Relaxed structures from a DFT study of the I2 stacking fault on (0001) in a random wurtzite Ga0.5Al0.5N alloy

They can include metastable forms and reference structures, such as a clean host or a free molecule. Learned potentials proposed many of the starting structures, and made any amorphous part.

The alloy (36 Al, 36 Ga and 72 N atoms), relaxed in r2SCAN:
144
Lattice="9.4313 -5.4452 0 0 10.8904 0 0 1.8151 15.2951" pbc="T T T"
Ga 6.303 -1.823 0.307
Al 1.561 0.906 0.314
Ga 4.706 0.904 0.31
Ga 7.868 0.899 0.314
Al 0.009 3.632 0.303
Al 3.122 3.631 0.308
Al 6.281 3.632 0.313
Ga 1.581 6.344 0.304
Ga 4.718 6.36 0.311
Al 7.856 6.359 0.306
Ga 0.005 9.084 0.313
Al 3.142 9.075 0.306
N 9.429 -1.756 2.204
N 1.562 0.856 2.208
N 6.284 3.583 2.204
N 3.089 3.656 2.202
N 7.812 6.375 2.2
N 3.112 9.051 2.208
N 6.335 -1.832 2.259
N 4.753 0.914 2.255
N 7.837 0.881 2.265
N 1.609 6.335 2.257
N 4.714 6.409 2.267
N 0.036 9.082 2.253
Ga 9.423 -3.613 2.835
Ga 3.135 1.815 2.84
Ga 4.707 4.539 2.839
Ga 4.716 -0.929 2.864
Al 7.87 -0.908 2.869
Al 6.3 1.808 2.854
Al 1.556 4.545 2.853
Ga 7.855 4.54 2.851
Ga 0.005 7.249 2.885
Al 3.135 7.269 2.857
Al 6.289 7.269 2.855
Al 1.582 9.971 2.854
N 6.338 1.786 4.746
N 6.293 7.305 4.747
N 4.711 -0.965 4.814
N 7.863 -0.902 4.779
N 3.146 1.809 4.779
N 9.427 1.811 4.84
N 0.002 1.873 4.782
N 4.722 4.534 4.781
N 7.905 4.524 4.794
N 1.521 4.568 4.755
N 3.089 7.28 4.757
N 1.573 9.937 4.757
Al 6.304 -1.807 5.388
Al 9.422 -1.791 5.405
Ga 1.56 0.891 5.401
Ga 4.736 0.894 5.402
Al 7.87 0.896 5.405
Ga 3.117 3.641 5.402
Ga 6.305 3.613 5.419
Al 1.562 6.354 5.394
Ga 4.704 6.377 5.385
Ga 7.861 6.364 5.409
Al 0.014 9.064 5.403
Al 3.132 9.064 5.392
N 6.338 -1.789 7.282
N 9.426 -1.812 7.32
N 1.528 0.921 7.343
N 4.761 0.936 7.344
N 7.866 0.906 7.314
N 9.399 3.607 7.301
N 3.097 3.65 7.342
N 1.533 6.328 7.296
N 4.714 6.357 7.323
N 3.139 9.079 7.286
N 6.328 3.604 7.372
N 7.892 6.331 7.357
Al 9.42 -3.614 7.939
Al 7.871 -0.891 7.921
Al 9.43 1.813 7.909
Al 1.548 4.544 7.931
Al 7.876 4.533 7.939
Ga 6.297 7.276 7.949
Ga 4.732 -0.91 7.957
Ga 3.141 1.809 7.956
Al 6.32 1.805 7.951
Ga 4.715 4.525 7.959
Ga 3.119 7.255 7.965
Ga 1.554 9.975 7.97
N 9.42 -3.668 9.839
N 7.827 -0.873 9.826
N 6.304 1.768 9.849
N 1.606 4.56 9.829
N 7.9 4.565 9.838
N 0.063 7.297 9.814
N 4.718 -0.913 9.923
N 3.143 1.75 9.9
N 4.671 4.547 9.908
N 3.142 7.269 9.931
N 6.232 7.297 9.893
N 1.58 9.978 9.935
Ga 7.852 -2.707 10.491
Al 3.151 -0.026 10.52
Al 6.285 -0.006 10.509
Ga 1.567 2.722 10.483
Ga 4.721 2.699 10.511
Ga 7.884 2.723 10.483
Ga 0.007 5.465 10.48
Al 3.13 5.459 10.505
Ga 6.288 5.451 10.49
Al 1.583 8.175 10.52
Al 4.697 8.181 10.525
Al 0.01 10.889 10.497
N 7.821 -2.691 12.441
N 3.192 -0.032 12.416
N 6.299 0.003 12.425
N 1.555 2.722 12.427
N 7.909 2.694 12.443
N 6.279 5.44 12.431
N 9.43 5.4 12.397
N 0 5.496 12.442
N 3.093 5.469 12.4
N 1.58 8.169 12.434
N 4.712 8.217 12.428
N 4.716 2.665 12.463
Al 7.859 0.903 13.047
Al 0.015 9.062 13.043
Al 6.276 -1.798 13.05
Ga 9.419 -1.792 13.081
Ga 1.587 0.887 13.051
Al 4.726 0.876 13.06
Ga 3.139 3.637 13.068
Ga 6.303 3.611 13.061
Al 1.562 6.37 13.056
Ga 4.696 6.367 13.062
Ga 7.863 6.356 13.066
Al 3.142 9.076 13.051
N 6.323 -1.839 14.939
N 7.9 0.885 14.94
N 0.007 9.081 14.933
N 3.145 9.116 14.943
N 9.428 -1.816 15.044
N 1.61 0.934 15
N 4.69 0.878 14.958
N 3.097 3.652 15.02
N 6.29 3.665 14.999
N 1.571 6.313 14.952
N 4.7 6.312 15.021
N 7.823 6.376 15.018

The alloy (36 Al, 36 Ga and 72 N atoms), relaxed in r2SCAN:
144
Lattice="9.4313 -5.4452 0 0 10.8904 0 1.5719 -0.9075 15.295" pbc="T T T"
Al 7.856 -4.533 0.305
Ga 6.302 -1.822 0.307
Al 9.44 -1.814 0.303
Al 1.562 0.905 0.314
Ga 4.707 0.905 0.311
Ga 7.866 0.9 0.314
Al 3.124 3.631 0.307
Al 6.281 3.632 0.312
Ga 9.434 3.636 0.313
Ga 1.583 6.344 0.304
Ga 4.72 6.361 0.311
Al 3.142 9.075 0.307
N 9.43 -1.756 2.204
N 1.563 0.856 2.209
N 6.284 3.582 2.204
N 3.09 3.657 2.201
N 7.812 6.375 2.199
N 3.112 9.05 2.21
N 6.335 -1.832 2.259
N 4.753 0.914 2.256
N 7.836 0.882 2.264
N 9.466 3.636 2.254
N 1.609 6.335 2.256
N 4.714 6.409 2.265
Ga 9.423 -3.613 2.834
Ga 3.135 1.816 2.841
Ga 4.708 4.54 2.838
Al 6.289 -3.622 2.855
Ga 4.717 -0.93 2.864
Al 7.87 -0.908 2.868
Al 6.3 1.808 2.855
Ga 9.435 1.803 2.886
Al 1.558 4.546 2.852
Ga 7.854 4.54 2.851
Al 3.137 7.268 2.858
Al 1.581 9.971 2.854
N 6.295 -3.588 4.746
N 6.337 1.785 4.746
N 9.435 -3.571 4.782
N 4.712 -0.968 4.815
N 7.863 -0.903 4.778
N 3.146 1.813 4.78
N 9.424 1.809 4.842
N 4.723 4.538 4.779
N 7.903 4.526 4.793
N 1.525 4.57 4.753
N 3.091 7.275 4.758
N 1.57 9.938 4.759
Ga 7.863 -4.525 5.411
Al 6.307 -1.812 5.388
Al 9.427 -1.788 5.401
Ga 1.561 0.894 5.404
Ga 4.734 0.893 5.399
Al 7.866 0.894 5.409
Ga 3.122 3.647 5.404
Ga 6.303 3.614 5.415
Al 9.44 3.618 5.401
Al 1.562 6.355 5.395
Ga 4.709 6.378 5.394
Al 3.13 9.06 5.384
N 6.343 -1.8 7.282
N 9.438 -1.805 7.312
N 4.754 0.929 7.34
N 7.854 0.899 7.322
N 9.384 3.605 7.3
N 3.108 3.664 7.343
N 1.529 6.333 7.297
N 4.724 6.36 7.337
N 3.132 9.07 7.274
N 7.904 -4.556 7.358
N 1.533 0.927 7.351
N 6.323 3.604 7.363
Al 9.427 -3.6 7.942
Ga 4.727 -0.924 7.931
Al 7.878 -0.903 7.921
Al 6.306 1.806 7.947
Al 9.418 1.81 7.908
Al 7.863 4.537 7.937
Al 1.558 4.551 7.933
Ga 1.546 9.969 7.946
Ga 6.313 -3.619 7.975
Ga 3.147 1.822 7.956
Ga 4.725 4.531 7.982
Ga 3.12 7.252 7.966
N 9.399 -3.586 9.843
N 7.869 -0.949 9.827
N 6.245 1.823 9.845
N 9.466 1.84 9.815
N 1.632 4.575 9.83
N 7.807 4.574 9.834
N 6.292 -3.626 9.935
N 4.711 -0.978 9.881
N 3.183 1.83 9.901
N 4.723 4.545 9.946
N 3.148 7.254 9.933
N 1.557 9.933 9.895
Ga 9.412 -5.428 10.489
Al 7.855 -2.716 10.514
Ga 3.142 -0.015 10.501
Ga 6.286 -0.017 10.49
Ga 9.447 0.003 10.478
Ga 1.577 2.745 10.501
Al 4.722 2.734 10.513
Ga 7.855 2.733 10.465
Al 3.16 5.449 10.523
Al 6.282 5.459 10.518
Al 1.574 8.148 10.504
Al 4.719 8.142 10.519
N 9.388 -5.413 12.44
N 7.87 -2.712 12.428
N 6.284 -0.053 12.447
N 3.127 -0.007 12.443
N 9.476 -0.027 12.439
N 4.674 2.747 12.405
N 7.849 2.721 12.41
N 3.154 5.446 12.437
N 6.29 5.497 12.424
N 1.566 8.114 12.403
N 4.76 8.137 12.416
N 1.571 2.776 12.458
Al 1.586 6.334 13.046
Al 4.717 6.353 13.048
Al 7.848 -4.515 13.051
Al 6.294 -1.841 13.056
Al 9.429 -1.815 13.052
Ga 1.558 0.929 13.083
Ga 4.711 0.914 13.071
Ga 7.871 0.892 13.051
Al 3.139 3.646 13.059
Ga 6.274 3.648 13.062
Ga 9.431 3.632 13.06
Ga 3.155 9.048 13.058
N 9.471 -1.837 14.943
N 7.896 6.331 14.939
N 1.578 6.355 14.935
N 4.719 6.393 14.942
N 3.181 -1.792 15.005
N 6.26 -1.842 14.955
N 1.568 0.905 15.046
N 4.67 0.929 15.022
N 7.86 0.944 14.992
N 3.145 3.589 14.954
N 6.275 3.59 15.019
N 9.394 3.652 15.015

The alloy (36 Al, 36 Ga and 72 N atoms), relaxed in r2SCAN:
144
Lattice="9.4313 -5.4452 0 0 10.8904 0 -1.5719 -0.9075 15.2952" pbc="T T T"
Al 7.857 -4.534 0.306
Al 3.14 -1.816 0.306
Ga 6.301 -1.824 0.307
Al 1.562 0.906 0.314
Ga 4.704 0.905 0.31
Ga 7.868 0.899 0.314
Al 0.01 3.632 0.303
Al 3.122 3.632 0.307
Al 6.281 3.631 0.313
Ga 1.582 6.345 0.303
Ga 4.717 6.36 0.311
Ga 0.006 9.082 0.313
N 7.812 -4.516 2.199
N 3.111 -1.84 2.209
N 1.563 0.856 2.209
N 6.284 3.583 2.205
N -0.001 3.689 2.204
N 3.089 3.657 2.201
N 6.335 -1.832 2.259
N 4.752 0.914 2.256
N 7.837 0.882 2.265
N 1.609 6.335 2.254
N 4.713 6.41 2.266
N 0.036 9.081 2.253
Ga -0.009 1.832 2.834
Ga 3.135 1.817 2.841
Ga 4.706 4.539 2.838
Al 6.29 -3.621 2.855
Al 1.581 -0.92 2.855
Ga 4.717 -0.928 2.864
Al 7.871 -0.908 2.868
Al 6.299 1.807 2.854
Al 1.557 4.547 2.852
Ga 7.855 4.54 2.85
Ga 0.005 7.248 2.886
Al 3.134 7.268 2.858
N 6.296 -3.586 4.748
N 6.336 1.785 4.746
N 1.57 -0.956 4.758
N 4.713 -0.964 4.816
N 7.864 -0.901 4.777
N 3.146 1.813 4.78
N 0.002 1.873 4.782
N 4.718 4.537 4.779
N 7.905 4.524 4.794
N 1.522 4.571 4.752
N -0.005 7.254 4.839
N 3.087 7.276 4.758
Ga 7.864 -4.528 5.415
Al 3.132 -1.829 5.385
Al 6.308 -1.808 5.388
Ga 1.561 0.89 5.398
Ga 4.733 0.896 5.405
Al 7.869 0.896 5.405
Ga 3.114 3.646 5.405
Ga 6.302 3.615 5.412
Al -0.005 3.656 5.401
Al 1.559 6.353 5.403
Ga 4.706 6.38 5.385
Al 0.011 9.058 5.404
N 3.142 -1.817 7.274
N 6.348 -1.789 7.283
N 1.532 0.917 7.339
N 7.86 0.906 7.313
N 0.003 3.635 7.31
N 3.092 3.662 7.345
N 1.526 6.329 7.31
N 4.72 6.365 7.322
N -0.041 9.04 7.303
N 7.902 -4.563 7.368
N 4.754 0.939 7.353
N 6.319 3.609 7.359
Ga 1.552 -0.926 7.943
Ga 4.732 -0.916 7.939
Al 7.885 -0.892 7.917
Al 0 1.837 7.936
Al 6.316 1.813 7.944
Al 7.867 4.524 7.94
Al -0.014 7.251 7.933
Ga 6.306 -3.614 7.956
Ga 3.133 1.819 7.959
Al 1.545 4.546 7.955
Ga 4.713 4.535 7.955
Ga 3.122 7.254 7.963
N 7.923 -0.871 9.819
N 0.039 1.844 9.834
N 6.329 1.835 9.84
N 7.853 4.492 9.84
N 6.257 -3.594 9.903
N 1.568 -0.973 9.889
N 4.725 -0.957 9.892
N 3.1 1.824 9.908
N 1.572 4.551 9.872
N 4.663 4.568 9.899
N 0.009 7.257 9.859
N 3.14 7.258 9.927
Al 4.701 -2.732 10.534
Ga 7.876 -2.697 10.499
Ga -0.005 0.003 10.479
Ga 3.137 -0.02 10.516
Ga 6.313 -0.002 10.491
Al 1.563 2.749 10.498
Ga 4.719 2.722 10.494
Al 7.878 2.711 10.486
Ga 6.285 5.446 10.503
Al 0.021 5.461 10.495
Al 3.122 5.455 10.514
Al 1.568 8.141 10.506
N 4.721 -2.72 12.443
N -0.017 0.003 12.424
N 4.71 2.715 12.433
N 7.864 2.673 12.388
N 1.524 2.756 12.394
N 0.013 5.452 12.416
N 3.14 5.494 12.421
N 1.614 8.138 12.405
N 7.863 -2.667 12.457
N 3.138 -0.055 12.468
N 6.337 -0.03 12.45
N 6.252 5.47 12.452
Al 7.878 0.893 13.039
Al 1.571 6.356 13.044
Ga 0.015 9.057 13.048
Ga 7.848 -4.514 13.084
Al 3.147 -1.846 13.063
Al 6.286 -1.82 13.055
Ga 1.564 0.922 13.067
Ga 4.73 0.886 13.063
Ga 3.128 3.646 13.061
Ga 6.296 3.626 13.066
Al -0.006 3.654 13.054
Al 4.703 6.365 13.054
N 6.327 -1.839 14.946
N 7.867 0.912 14.93
N 4.75 6.326 14.942
N 1.573 6.394 14.938
N 7.856 -4.539 15.047
N 0.037 -1.789 14.998
N 3.114 -1.844 14.96
N 1.524 0.932 15.02
N 4.717 0.941 15.001
N 0.001 3.593 14.95
N 3.129 3.589 15.02
N 6.253 3.65 15.019

The alloy (36 Al, 36 Ga and 72 N atoms), relaxed in r2SCAN:
144
Lattice="9.4313 -5.4452 0 0 10.8904 0 1.5719 0.9075 15.2947" pbc="T T T"
Ga 6.31 -1.823 0.3
Al 9.444 -1.817 0.312
Al 1.56 0.905 0.324
Ga 4.704 0.909 0.305
Ga 7.868 0.902 0.308
Al 3.118 3.63 0.31
Al 6.277 3.63 0.321
Ga 9.435 3.636 0.307
Ga 1.584 6.346 0.291
Ga 4.721 6.361 0.309
Al 7.858 6.354 0.31
Al 3.145 9.078 0.315
N 9.431 -1.757 2.209
N 1.563 0.857 2.216
N 6.284 3.582 2.21
N 3.088 3.657 2.203
N 1.609 6.335 2.247
N 7.814 6.373 2.202
N 3.114 9.051 2.213
N 6.338 -1.831 2.254
N 4.753 0.916 2.252
N 7.836 0.882 2.26
N 9.467 3.635 2.25
N 4.715 6.41 2.264
Ga 9.423 -3.614 2.84
Ga 3.136 1.817 2.842
Ga 4.706 4.54 2.837
Ga 4.72 -0.927 2.86
Al 7.87 -0.907 2.867
Al 6.3 1.807 2.856
Ga 9.437 1.803 2.882
Al 1.557 4.548 2.852
Ga 7.857 4.538 2.852
Al 3.135 7.267 2.855
Al 6.29 7.27 2.852
Al 1.581 9.97 2.854
N 6.337 1.785 4.749
N 6.295 7.303 4.744
N 9.434 -3.572 4.788
N 4.712 -0.964 4.811
N 7.862 -0.903 4.777
N 3.147 1.814 4.781
N 9.425 1.808 4.837
N 4.721 4.536 4.778
N 7.906 4.524 4.795
N 1.521 4.571 4.753
N 3.087 7.276 4.754
N 1.57 9.936 4.757
Al 6.304 -1.811 5.385
Al 9.424 -1.788 5.404
Ga 1.563 0.891 5.401
Ga 4.733 0.893 5.403
Al 7.869 0.894 5.406
Ga 3.117 3.648 5.404
Ga 6.304 3.616 5.416
Al 9.445 3.614 5.403
Al 1.56 6.354 5.397
Ga 4.706 6.379 5.383
Ga 7.86 6.363 5.414
Al 3.132 9.061 5.383
N 6.335 -1.798 7.277
N 9.428 -1.808 7.316
N 1.537 0.924 7.346
N 4.754 0.935 7.348
N 7.861 0.898 7.317
N 9.399 3.597 7.302
N 3.098 3.667 7.343
N 1.527 6.329 7.3
N 4.717 6.363 7.321
N 3.139 9.074 7.272
N 6.325 3.61 7.367
N 7.897 6.328 7.365
Al 9.428 -3.61 7.933
Ga 4.727 -0.918 7.946
Al 7.865 -0.904 7.921
Al 6.316 1.809 7.939
Al 9.421 1.804 7.923
Al 1.545 4.55 7.945
Al 7.879 4.527 7.943
Ga 3.143 1.829 7.961
Ga 4.718 4.539 7.966
Ga 3.119 7.254 7.959
Ga 6.299 7.271 7.963
Ga 1.559 9.971 7.953
N 9.434 -3.623 9.822
N 7.81 -0.938 9.82
N 6.298 1.812 9.824
N 9.472 1.823 9.835
N 7.911 4.515 9.839
N 1.595 4.572 9.847
N 4.706 -0.959 9.9
N 3.151 1.868 9.905
N 4.682 4.576 9.914
N 3.133 7.259 9.914
N 6.238 7.277 9.912
N 1.588 9.936 9.901
Al 6.279 -1.82 10.504
Ga 9.428 -1.802 10.484
Ga 1.574 0.903 10.495
Ga 4.726 0.9 10.497
Ga 7.874 0.895 10.483
Ga 6.292 3.638 10.479
Al 9.447 3.611 10.473
Al 3.131 3.662 10.492
Al 1.571 6.357 10.487
Al 4.694 6.367 10.512
Ga 7.855 6.351 10.486
Al 3.145 9.056 10.504
N 6.288 -1.817 12.416
N 9.39 -1.788 12.442
N 1.58 0.913 12.44
N 4.771 0.886 12.445
N 7.868 0.851 12.448
N 6.295 3.635 12.422
N 9.476 3.602 12.374
N 3.131 3.687 12.39
N 1.562 6.349 12.404
N 4.666 6.387 12.419
N 7.854 6.398 12.436
N 3.149 9.027 12.405
Al 7.85 -2.706 13.041
Al 9.448 0.002 13.042
Ga 7.877 2.708 13.04
Al 3.127 5.464 13.039
Al 1.584 8.151 13.018
Al 4.721 8.178 13.035
Ga 3.164 -0.021 13.058
Al 6.304 -0.026 13.054
Ga 1.564 2.745 13.071
Ga 4.699 2.73 13.055
Ga 9.422 5.433 13.057
Ga 6.266 5.464 13.063
N 7.901 -2.749 14.933
N 9.485 -0.022 14.936
N 3.14 5.402 14.941
N 1.577 8.172 14.914
N 4.724 8.217 14.933
N 3.184 0.026 15.009
N 6.264 -0.026 14.955
N 1.57 2.719 15.042
N 4.661 2.745 15.015
N 7.861 2.761 14.985
N 6.269 5.402 15.025
N 9.387 5.462 15.016

The alloy (36 Al, 36 Ga and 72 N atoms), relaxed in r2SCAN:
144
Lattice="9.4313 -5.4452 0 0 10.8904 0 -1.5719 0.9075 15.2944" pbc="T T T"
Al 7.858 -4.533 0.312
Al 3.143 -1.816 0.314
Ga 6.309 -1.824 0.301
Al 1.561 0.905 0.319
Ga 4.705 0.906 0.31
Ga 7.866 0.901 0.306
Al 0.015 3.628 0.313
Al 3.124 3.629 0.31
Al 6.276 3.633 0.318
Ga 1.586 6.345 0.299
Ga 4.722 6.361 0.3
Ga 0.001 9.085 0.309
N 1.562 0.857 2.213
N 6.283 3.583 2.208
N 0 3.688 2.21
N 3.09 3.657 2.203
N 7.813 6.375 2.203
N 3.112 9.05 2.212
N 6.337 -1.832 2.255
N 4.752 0.915 2.256
N 7.835 0.882 2.26
N 1.61 6.335 2.252
N 4.715 6.41 2.258
N 0.033 9.082 2.252
Ga -0.008 1.832 2.841
Ga 3.136 1.817 2.843
Ga 4.707 4.542 2.838
Al 6.289 -3.621 2.853
Ga 4.719 -0.929 2.861
Al 7.87 -0.907 2.866
Al 6.3 1.807 2.855
Al 1.558 4.547 2.853
Ga 7.855 4.539 2.852
Ga 0.004 7.248 2.881
Al 3.136 7.267 2.855
Al 1.58 9.97 2.853
N 6.295 -3.588 4.745
N 6.337 1.785 4.748
N 4.712 -0.965 4.811
N 7.862 -0.903 4.777
N 3.146 1.813 4.781
N 0.003 1.873 4.789
N 4.722 4.537 4.779
N 7.906 4.524 4.795
N 1.522 4.57 4.754
N -0.006 7.254 4.837
N 3.089 7.276 4.754
N 1.571 9.936 4.756
Ga 7.861 -4.528 5.413
Al 6.304 -1.81 5.385
Ga 1.563 0.89 5.402
Ga 4.734 0.893 5.401
Al 7.869 0.894 5.406
Ga 3.118 3.648 5.404
Ga 6.304 3.615 5.416
Al -0.007 3.657 5.405
Al 1.56 6.354 5.396
Ga 4.706 6.379 5.386
Al 0.014 9.059 5.402
Al 3.131 9.061 5.383
N 6.335 -1.797 7.277
N 1.538 0.921 7.346
N 4.755 0.934 7.345
N 7.859 0.899 7.317
N -0.002 3.637 7.318
N 3.1 3.667 7.343
N 1.528 6.331 7.299
N 4.718 6.363 7.324
N -0.033 9.042 7.299
N 3.137 9.073 7.272
N 6.326 3.608 7.367
N 7.9 6.328 7.364
Ga 4.725 -0.918 7.944
Al 7.866 -0.902 7.922
Al -0.001 1.835 7.935
Al 6.313 1.807 7.943
Al 7.88 4.525 7.942
Al 1.548 4.552 7.944
Al -0.011 7.25 7.921
Ga 6.303 -3.618 7.961
Ga 3.144 1.826 7.958
Ga 4.721 4.537 7.966
Ga 3.118 7.255 7.962
Ga 1.557 9.968 7.957
N 7.812 -0.932 9.822
N 0.01 1.823 9.826
N 6.289 1.808 9.83
N 7.912 4.513 9.836
N 1.602 4.577 9.845
N 0.037 7.269 9.829
N 4.701 -0.962 9.896
N 3.152 1.864 9.898
N 4.689 4.575 9.915
N 3.134 7.261 9.919
N 6.247 7.279 9.909
N 1.582 9.931 9.907
Al 6.278 -1.816 10.495
Ga 1.58 0.899 10.499
Ga 4.717 0.892 10.508
Ga 7.872 0.901 10.487
Ga 0.001 3.648 10.478
Ga 6.297 3.636 10.487
Al 3.136 3.658 10.481
Ga 7.862 6.35 10.483
Al 1.567 6.362 10.484
Al 4.701 6.369 10.5
Al 0.009 9.052 10.481
Al 3.142 9.057 10.514
N 7.871 -4.533 12.431
N 6.25 -1.785 12.399
N 1.62 0.883 12.446
N 3.141 3.639 12.372
N 6.334 3.609 12.435
N -0.007 3.684 12.429
N 1.518 6.383 12.398
N 4.706 6.406 12.395
N -0.001 9.021 12.388
N 3.139 9.07 12.424
N 4.72 0.852 12.467
N 7.856 0.903 12.455
Al 4.711 -2.704 13.031
Al 6.3 -0.006 13.046
Ga 4.718 2.714 13.041
Al 7.876 2.708 13.036
Ga 3.124 5.464 13.043
Al 1.572 8.173 13.027
Ga 7.845 -2.7 13.067
Al 3.155 -0.029 13.06
Ga 1.567 2.727 13.057
Al -0.007 5.465 13.051
Ga 6.272 5.452 13.059
Ga 0.016 10.863 13.053
N 4.761 -2.748 14.924
N 6.341 -0.026 14.94
N 7.869 2.728 14.928
N 1.577 8.214 14.927
N 7.857 -2.726 15.039
N 0.039 0.024 15.006
N 3.118 -0.029 14.959
N 1.523 2.743 15.016
N 4.712 2.763 14.987
N 0.003 5.402 14.951
N 3.128 5.402 15.009
N 6.241 5.47 15.017

The alloy (36 Al, 36 Ga and 72 N atoms), relaxed in r2SCAN:
144
Lattice="9.4313 -5.4452 0 0 10.8904 0 0 -1.8151 15.2948" pbc="T T T"
Al 7.856 -4.534 0.314
Al 3.144 -1.809 0.305
Ga 6.305 -1.82 0.3
Al 1.561 0.904 0.321
Ga 4.707 0.907 0.309
Ga 7.87 0.902 0.311
Al 0.011 3.626 0.31
Al 3.122 3.627 0.314
Al 6.279 3.632 0.317
Ga 1.586 6.346 0.3
Ga 4.718 6.362 0.308
Ga 0.006 9.087 0.305
N 7.812 -4.517 2.204
N 3.113 -1.838 2.206
N 9.43 -1.759 2.208
N 1.562 0.855 2.213
N 6.285 3.581 2.207
N 3.089 3.654 2.205
N 0.037 9.082 2.249
N 6.335 -1.831 2.254
N 4.754 0.915 2.255
N 7.837 0.882 2.262
N 1.61 6.335 2.253
N 4.713 6.41 2.264
Ga 9.423 -3.615 2.84
Ga 3.136 1.815 2.842
Ga 4.707 4.54 2.837
Al 6.288 -3.621 2.852
Al 1.582 -0.921 2.854
Ga 4.718 -0.928 2.861
Al 7.869 -0.908 2.866
Al 6.301 1.807 2.856
Al 1.557 4.546 2.852
Ga 7.857 4.538 2.851
Ga 0.006 7.249 2.882
Al 3.135 7.269 2.854
N 6.294 -3.587 4.743
N 6.338 1.785 4.75
N 1.571 -0.954 4.757
N 4.712 -0.964 4.812
N 7.862 -0.902 4.777
N 3.146 1.813 4.781
N 9.425 1.81 4.838
N 0.003 1.873 4.787
N 4.722 4.537 4.777
N 7.906 4.523 4.795
N 1.521 4.57 4.753
N 3.088 7.278 4.754
Ga 7.86 -4.528 5.412
Al 3.132 -1.828 5.385
Al 6.304 -1.811 5.385
Al 9.424 -1.789 5.404
Ga 1.562 0.891 5.402
Ga 4.733 0.894 5.403
Al 7.869 0.894 5.407
Ga 3.117 3.648 5.401
Ga 6.303 3.616 5.416
Al 1.561 6.354 5.396
Ga 4.705 6.379 5.383
Al 0.014 9.06 5.403
N 3.139 -1.816 7.275
N 6.337 -1.798 7.277
N 9.428 -1.809 7.316
N 1.535 0.924 7.347
N 4.754 0.937 7.348
N 7.861 0.899 7.319
N 9.399 3.6 7.302
N 3.097 3.667 7.339
N 1.529 6.329 7.299
N 4.717 6.361 7.321
N 7.897 -4.563 7.362
N 6.324 3.611 7.367
Al 9.425 -3.61 7.935
Ga 4.73 -0.916 7.943
Al 7.867 -0.905 7.923
Al 6.315 1.811 7.941
Al 9.424 1.807 7.92
Al 1.546 4.548 7.943
Al 7.877 4.527 7.943
Ga 6.3 -3.621 7.961
Ga 1.559 -0.918 7.957
Ga 3.14 1.831 7.959
Ga 4.715 4.537 7.969
Ga 3.121 7.253 7.961
N 9.427 -3.625 9.823
N 7.815 -0.937 9.825
N 6.297 1.817 9.827
N 7.908 4.515 9.838
N 1.594 4.57 9.844
N 0.049 7.276 9.828
N 6.239 -3.618 9.907
N 1.59 -0.952 9.909
N 4.714 -0.956 9.895
N 3.144 1.871 9.9
N 4.675 4.572 9.917
N 3.14 7.259 9.918
Ga 7.852 -4.542 10.495
Al 3.154 -1.831 10.499
Al 6.282 -1.826 10.498
Ga 1.569 0.906 10.5
Ga 4.719 0.903 10.487
Ga 7.881 0.904 10.47
Ga -0.001 3.64 10.492
Ga 6.289 3.641 10.489
Al 3.125 3.659 10.503
Al 1.574 6.355 10.478
Al 4.699 6.363 10.516
Al 0.014 9.06 10.473
N 6.298 -1.869 12.406
N 3.198 -1.839 12.394
N 4.724 0.911 12.428
N 7.911 0.883 12.422
N 1.562 0.955 12.446
N 3.088 3.662 12.412
N 6.281 3.677 12.438
N 1.571 6.302 12.386
N 4.709 6.349 12.426
N 0.007 9.076 12.372
N 7.818 -4.517 12.451
N 9.425 -1.819 12.458
Al 4.731 -2.742 13.04
Al 7.865 -2.723 13.044
Ga 6.306 -0.02 13.042
Al 0.021 5.431 13.034
Al 3.142 5.455 13.031
Al 6.273 5.463 13.047
Ga 1.59 8.151 13.031
Ga 9.417 -5.44 13.07
Ga 3.137 -0.007 13.062
Al 1.561 2.739 13.057
Ga 4.692 2.742 13.059
Ga 7.857 2.724 13.054
N 4.691 -2.744 14.944
N 7.909 -2.744 14.938
N 6.326 5.42 14.938
N 0.011 5.452 14.927
N 3.148 5.495 14.93
N 9.427 -5.454 15.042
N 1.612 -2.693 14.988
N 3.094 0.017 15.02
N 6.291 0.037 14.987
N 1.572 2.68 14.955
N 4.698 2.681 15.023
N 7.819 2.747 15.014
